Relaxed structures from a DFT study of OH adsorbed on bare Si0.5Ge0.5(100), with buckled dimers (p(2×2))

They can include metastable forms and reference structures, such as a clean host or a free molecule. Learned potentials proposed many of the starting structures, and made any amorphous part.

A slab (Ge28H17OSi28, net moment 1 μB), relaxed in r2SCAN+rVV10 with the first 32 atoms held:
74
Lattice="11.0667 0 0 0 11.0667 0 0 0 27" pbc="T T F"
H 3.598 0.842 5.015
H 9.121 0.841 5.006
H 4.704 1.916 5.021
H 10.257 1.954 5.036
H 0.807 3.582 5.037
H 6.372 3.599 5.017
H 1.93 4.685 5.029
H 7.483 4.721 5.046
H 9.133 6.326 5.044
H 3.584 6.371 5
H 4.724 7.489 5.036
H 10.237 7.505 5.044
H 0.831 9.102 5.049
H 6.342 9.119 5.042
H 1.928 10.234 5.017
H 7.467 10.225 5.018
Ge 2.767 0 5.959
Ge 8.3 0 5.959
Si 0 2.767 5.959
Ge 5.533 2.767 5.959
Ge 2.767 5.533 5.959
Si 8.3 5.533 5.959
Si 0 8.3 5.959
Si 5.533 8.3 5.959
Si 1.383 1.383 7.343
Ge 6.917 1.383 7.343
Si 4.15 4.15 7.343
Ge 9.683 4.15 7.343
Si 1.383 6.917 7.343
Si 6.917 6.917 7.343
Ge 4.15 9.683 7.343
Ge 9.683 9.683 7.343
Si 2.712 2.823 8.671
Si 0.04 5.525 8.698
Ge 5.547 5.515 8.725
Ge 2.766 8.26 8.739
Si 8.25 8.318 8.688
Si 5.54 11.062 8.718
Ge 0.003 0.037 8.764
Ge 8.35 2.717 8.79
Ge 4.093 1.398 9.987
Ge 9.652 6.909 9.984
Si 1.407 9.679 10.047
Si 1.347 4.141 10.126
Si 6.954 4.137 10.064
Si 9.73 1.384 10.25
Ge 4.183 6.907 10.221
Ge 6.902 9.692 10.167
Si 2.732 0.001 11.356
Ge 5.529 2.776 11.41
Si 8.279 5.54 11.365
Ge 11.019 8.357 11.382
Si 0.051 2.772 11.582
Ge 2.736 5.482 11.602
Si 5.562 8.298 11.624
Ge 8.346 11.045 11.664
Si 1.488 1.333 12.837
Si 4.114 9.772 12.809
Ge 9.601 4.18 12.886
Si 7.043 6.903 12.868
Ge 6.979 1.523 13.032
Ge 4.081 4.013 13.046
Ge 1.379 7.016 12.959
Si 9.691 9.534 12.977
Si 4.842 0.75 13.655
Si 6.2 4.867 13.654
Si 10.317 6.3 13.669
Si 0.39 10.684 14.037
Ge 2.23 9.002 14.106
Ge 3.1 2.229 14.509
Ge 7.887 3.311 14.545
Ge 8.659 7.874 14.491
O 11.013 0.073 15.563
H 0.53 0.693 16.011

A slab (Ge28H17OSi28, net moment 1 μB), relaxed in r2SCAN+rVV10 with the first 32 atoms held:
74
Lattice="11.0667 0 0 0 11.0667 0 0 0 27" pbc="T T F"
H 3.598 0.842 5.015
H 9.121 0.841 5.006
H 4.704 1.916 5.021
H 10.257 1.954 5.036
H 0.807 3.582 5.037
H 6.372 3.599 5.017
H 1.93 4.685 5.029
H 7.483 4.721 5.046
H 9.133 6.326 5.044
H 3.584 6.371 5
H 4.724 7.489 5.036
H 10.237 7.505 5.044
H 0.831 9.102 5.049
H 6.342 9.119 5.042
H 1.928 10.234 5.017
H 7.467 10.225 5.018
Ge 2.767 0 5.959
Ge 8.3 0 5.959
Si 0 2.767 5.959
Ge 5.533 2.767 5.959
Ge 2.767 5.533 5.959
Si 8.3 5.533 5.959
Si 0 8.3 5.959
Si 5.533 8.3 5.959
Si 1.383 1.383 7.343
Ge 6.917 1.383 7.343
Si 4.15 4.15 7.343
Ge 9.683 4.15 7.343
Si 1.383 6.917 7.343
Si 6.917 6.917 7.343
Ge 4.15 9.683 7.343
Ge 9.683 9.683 7.343
Si 2.717 2.822 8.673
Si 0.042 5.524 8.703
Ge 5.54 5.523 8.724
Ge 2.773 8.254 8.744
Si 8.244 8.319 8.685
Si 5.538 11.061 8.713
Ge 0.01 0.029 8.765
Ge 8.345 2.723 8.786
Ge 4.099 1.393 9.987
Ge 9.635 6.903 9.98
Si 6.941 4.136 10.054
Si 1.364 4.152 10.132
Si 1.414 9.672 10.055
Si 9.733 1.387 10.232
Ge 4.182 6.905 10.24
Ge 6.886 9.683 10.164
Ge 5.497 2.806 11.392
Si 8.238 5.555 11.355
Ge 11.041 8.315 11.391
Si 2.76 11.049 11.367
Si 0.061 2.76 11.562
Ge 2.736 5.481 11.637
Si 5.549 8.318 11.647
Ge 8.354 11.044 11.63
Ge 9.665 4.237 12.833
Si 1.51 1.359 12.854
Si 7.028 6.899 12.858
Si 4.044 9.721 12.862
Ge 6.918 1.461 12.971
Ge 4.14 4.015 13.021
Ge 1.445 7.076 13.013
Si 9.662 9.536 12.986
Si 0.665 10.39 13.613
Si 4.788 0.705 13.652
Si 10.376 6.347 13.672
Si 5.957 5.179 14.08
Ge 7.743 3.442 14.157
Ge 3.123 2.256 14.526
Ge 8.652 7.865 14.473
Ge 2.381 8.87 14.495
O 5.516 5.632 15.607
H 6.089 6.263 16.054

A slab (Ge28H17OSi28, net moment 1 μB), relaxed in r2SCAN+rVV10 with the first 32 atoms held:
74
Lattice="11.0667 0 0 0 11.0667 0 0 0 27" pbc="T T F"
H 3.598 0.842 5.015
H 9.121 0.841 5.006
H 4.704 1.916 5.021
H 10.257 1.954 5.036
H 0.807 3.582 5.037
H 6.372 3.599 5.017
H 1.93 4.685 5.029
H 7.483 4.721 5.046
H 9.133 6.326 5.044
H 3.584 6.371 5
H 4.724 7.489 5.036
H 10.237 7.505 5.044
H 0.831 9.102 5.049
H 6.342 9.119 5.042
H 1.928 10.234 5.017
H 7.467 10.225 5.018
Ge 2.767 0 5.959
Ge 8.3 0 5.959
Si 0 2.767 5.959
Ge 5.533 2.767 5.959
Ge 2.767 5.533 5.959
Si 8.3 5.533 5.959
Si 0 8.3 5.959
Si 5.533 8.3 5.959
Si 1.383 1.383 7.343
Ge 6.917 1.383 7.343
Si 4.15 4.15 7.343
Ge 9.683 4.15 7.343
Si 1.383 6.917 7.343
Si 6.917 6.917 7.343
Ge 4.15 9.683 7.343
Ge 9.683 9.683 7.343
Si 2.714 2.821 8.67
Si 0.04 5.527 8.703
Ge 5.545 5.518 8.719
Ge 2.769 8.26 8.74
Si 8.24 8.326 8.689
Si 5.543 11.057 8.718
Ge 0.007 0.031 8.764
Ge 8.342 2.723 8.789
Ge 4.109 1.411 9.979
Ge 9.646 6.923 9.979
Si 1.352 4.137 10.13
Si 6.951 4.152 10.063
Si 1.426 9.692 10.054
Si 9.719 1.37 10.233
Ge 4.187 6.903 10.218
Ge 6.891 9.681 10.187
Ge 5.579 2.74 11.394
Si 8.283 5.55 11.364
Ge 0.003 8.323 11.391
Si 2.808 11.045 11.356
Si 0.02 2.77 11.56
Ge 2.721 5.497 11.603
Si 5.53 8.297 11.648
Ge 8.34 11.059 11.668
Si 1.431 1.293 12.798
Ge 9.588 4.171 12.883
Si 7.034 6.9 12.87
Si 4.049 9.724 12.852
Ge 6.917 1.495 13.012
Ge 4.135 4.048 12.987
Ge 1.425 7.047 13.013
Si 9.646 9.507 12.986
Si 0.66 10.309 13.619
Si 6.261 4.839 13.654
Si 10.368 6.268 13.67
Si 5.101 0.361 14.085
Ge 3.289 2.06 14.143
Ge 7.895 3.252 14.538
Ge 8.672 7.826 14.494
Ge 2.403 8.828 14.474
O 5.549 10.974 15.61
H 4.968 10.356 16.065

A slab (Ge28H17OSi28, net moment 1 μB), relaxed in r2SCAN+rVV10 with the first 32 atoms held:
74
Lattice="11.0667 0 0 0 11.0667 0 0 0 27" pbc="T T F"
H 3.598 0.842 5.015
H 9.121 0.841 5.006
H 4.704 1.916 5.021
H 10.257 1.954 5.036
H 0.807 3.582 5.037
H 6.372 3.599 5.017
H 1.93 4.685 5.029
H 7.483 4.721 5.046
H 9.133 6.326 5.044
H 3.584 6.371 5
H 4.724 7.489 5.036
H 10.237 7.505 5.044
H 0.831 9.102 5.049
H 6.342 9.119 5.042
H 1.928 10.234 5.017
H 7.467 10.225 5.018
Ge 2.767 0 5.959
Ge 8.3 0 5.959
Si 0 2.767 5.959
Ge 5.533 2.767 5.959
Ge 2.767 5.533 5.959
Si 8.3 5.533 5.959
Si 0 8.3 5.959
Si 5.533 8.3 5.959
Si 1.383 1.383 7.343
Ge 6.917 1.383 7.343
Si 4.15 4.15 7.343
Ge 9.683 4.15 7.343
Si 1.383 6.917 7.343
Si 6.917 6.917 7.343
Ge 4.15 9.683 7.343
Ge 9.683 9.683 7.343
Si 2.712 2.821 8.672
Si 0.042 5.521 8.697
Ge 5.547 5.516 8.725
Ge 2.767 8.262 8.74
Si 8.249 8.318 8.687
Si 5.535 11.063 8.719
Ge 0.003 0.038 8.764
Ge 8.351 2.718 8.79
Ge 4.09 1.398 9.994
Ge 9.652 6.905 9.977
Si 1.412 9.684 10.046
Si 1.346 4.136 10.128
Si 6.957 4.139 10.062
Si 9.73 1.384 10.25
Ge 4.182 6.906 10.221
Ge 6.898 9.692 10.165
Si 2.725 0.007 11.371
Ge 5.534 2.778 11.407
Si 8.281 5.543 11.366
Ge 11.025 8.35 11.366
Si 0.05 2.767 11.59
Ge 2.739 5.476 11.598
Si 5.559 8.3 11.625
Ge 8.341 11.045 11.657
Si 4.111 9.772 12.816
Si 1.484 1.338 12.865
Ge 9.597 4.174 12.888
Si 7.039 6.903 12.868
Ge 1.378 7.011 12.948
Si 9.697 9.53 12.95
Ge 6.974 1.519 13.028
Ge 4.081 4.007 13.043
Si 4.833 0.754 13.659
Si 6.196 4.864 13.652
Si 10.322 6.289 13.668
Si 0.388 10.675 14.037
Ge 2.226 8.992 14.104
Ge 3.098 2.238 14.533
Ge 7.881 3.308 14.543
Ge 8.667 7.874 14.471
O 0.024 0.136 15.563
H 10.536 10.629 16.099
